Relaxed structures from a DFT study of Gd in place of Zr at the 180° domain wall on (010) in polar orthorhombic (Pca21) ZrO2

They can include metastable forms and reference structures, such as a clean host or a free molecule. Learned potentials proposed many of the starting structures, and made any amorphous part.

The defect with the wall at one place (GdO112Zr55, charge -1), relaxed in r2SCAN+rVV10:
168
Lattice="5.0826 5.2714 0 -5.0826 5.2714 0 0.0007 0.0002 35.3542" pbc="T T T"
O -1.227 1.376 0.224
O -3.768 6.528 0.224
O 1.315 6.528 0.224
O -1.227 6.647 0.224
Zr 0.075 2.809 1.161
Zr -2.466 5.095 1.161
Zr 2.617 5.094 1.161
Zr 0.075 8.081 1.161
O -3.112 3.306 2.128
O 1.97 3.306 2.128
O -0.571 4.598 2.128
O -0.571 9.87 2.128
O -0.56 1.96 2.896
O -3.101 5.944 2.896
O 1.982 5.944 2.896
O -0.56 7.231 2.896
Zr 0.098 0.167 3.867
Zr 0.099 5.438 3.867
Zr -2.443 7.738 3.867
Zr 2.64 7.738 3.867
O -1.167 3.865 4.831
O -3.709 4.039 4.83
O 1.374 4.039 4.831
O -1.167 9.137 4.831
O -1.173 1.228 5.233
O -1.174 6.499 5.233
O -3.715 6.676 5.233
O 1.368 6.676 5.233
Zr 0.093 2.799 6.217
Zr -2.448 5.105 6.216
Zr 2.634 5.105 6.217
Zr 0.093 8.071 6.217
O -3.136 3.325 7.192
O 1.946 3.326 7.193
O -0.596 4.578 7.194
O -0.595 9.851 7.192
O -0.603 1.939 7.913
O -3.146 5.965 7.912
O 1.938 5.966 7.911
O -0.604 7.21 7.911
Zr 0.087 0.161 8.921
Zr 0.087 5.433 8.921
Zr -2.455 7.741 8.921
Zr 2.628 7.743 8.921
O -1.171 3.858 9.882
O -3.711 4.047 9.876
O 1.37 4.048 9.878
O -1.172 9.128 9.875
O 1.356 1.407 10.273
O -1.186 6.494 10.27
O 3.896 6.497 10.269
O 1.356 6.68 10.27
Zr 0.085 2.799 11.275
Zr -2.457 5.104 11.277
Zr 2.629 5.106 11.274
Zr 0.085 8.071 11.274
O -3.144 3.32 12.235
O 1.94 3.322 12.233
O -0.605 4.577 12.245
O -0.591 9.861 12.221
O -0.628 7.199 12.948
O -0.617 1.937 12.958
O -3.163 5.957 12.966
O 1.916 5.967 12.957
Zr 0.06 0.156 13.984
Zr 0.069 5.442 13.98
Zr -2.486 7.736 13.975
Zr 2.612 7.742 13.98
O -1.206 9.134 14.847
O -1.197 3.874 14.932
O -3.736 4.028 14.931
O 1.344 4.035 14.919
O 1.335 1.391 15.345
O -1.201 6.524 15.33
O 3.87 6.512 15.307
O 1.341 6.677 15.324
Zr 0.07 2.812 16.333
Zr -2.453 5.105 16.331
Zr 2.6 5.095 16.32
Zr 0.06 8.089 16.317
O -0.67 9.838 17.14
O 1.917 3.329 17.318
O -3.196 3.382 17.348
O -0.561 4.642 17.26
O -0.674 2.043 18.001
O -2.967 6.004 18.037
O 1.964 5.966 18.055
O -0.529 7.28 18.09
Gd 0.096 0.123 19.013
Zr 0.087 5.442 19.032
Zr -2.438 7.746 19.058
Zr 2.619 7.743 19.064
O -1.154 3.898 20.003
O 1.365 4.041 20.023
O -3.654 3.954 20.114
O -1.21 9.076 20.121
O -1.15 6.488 20.434
O 1.357 6.631 20.439
O -1.218 1.321 20.518
O -3.657 6.706 20.483
Zr 0.098 2.804 21.387
Zr -2.429 5.099 21.399
Zr 2.643 5.103 21.399
Zr 0.115 8.051 21.411
O -3.094 3.311 22.433
O 1.97 3.332 22.414
O -0.559 4.594 22.387
O -0.541 9.874 22.39
O -0.531 1.976 23.186
O -3.084 5.936 23.172
O 1.986 5.941 23.167
O -0.56 7.232 23.17
Zr 0.101 0.175 24.101
Zr 0.096 5.442 24.106
Zr -2.454 7.73 24.103
Zr 2.646 7.727 24.116
O -3.74 3.896 25.084
O 1.339 3.899 25.082
O -1.199 4.008 25.077
O -1.202 9.276 25.07
O -1.167 1.246 25.527
O -1.169 6.522 25.52
O 1.369 6.647 25.519
O -3.71 6.652 25.523
Zr 0.064 2.808 26.434
Zr -2.478 5.096 26.433
Zr 2.606 5.092 26.433
Zr 0.062 8.079 26.43
O -1.834 3.307 27.423
O -4.376 4.596 27.427
O 0.708 4.594 27.428
O -1.833 8.578 27.423
O 0.685 1.964 28.197
O -1.857 5.939 28.197
O 3.224 5.938 28.198
O 0.685 7.235 28.194
Zr 0.029 0.168 29.14
Zr 0.03 5.44 29.139
Zr -2.512 7.734 29.14
Zr 2.57 7.734 29.138
O 1.302 3.872 30.121
O -1.24 4.031 30.12
O 3.843 4.03 30.121
O 1.302 9.144 30.121
O -1.249 1.397 30.537
O -3.79 6.506 30.536
O 1.292 6.506 30.536
O -1.249 6.669 30.537
Zr 0.028 2.803 31.483
Zr -2.513 5.1 31.483
Zr 2.569 5.1 31.483
Zr 0.028 8.075 31.483
O -1.86 3.308 32.461
O -4.401 4.596 32.46
O 0.681 4.596 32.46
O -1.86 8.58 32.461
O 0.686 1.966 33.233
O -1.855 5.939 33.233
O 3.228 5.939 33.233
O 0.687 7.237 33.233
Zr 0.044 0.174 34.19
Zr 0.044 5.446 34.19
Zr -2.498 7.729 34.19
Zr 2.585 7.73 34.19
O -1.196 3.893 35.134
O -3.738 4.011 35.134
O 1.345 4.011 35.134
O -1.196 9.164 35.134
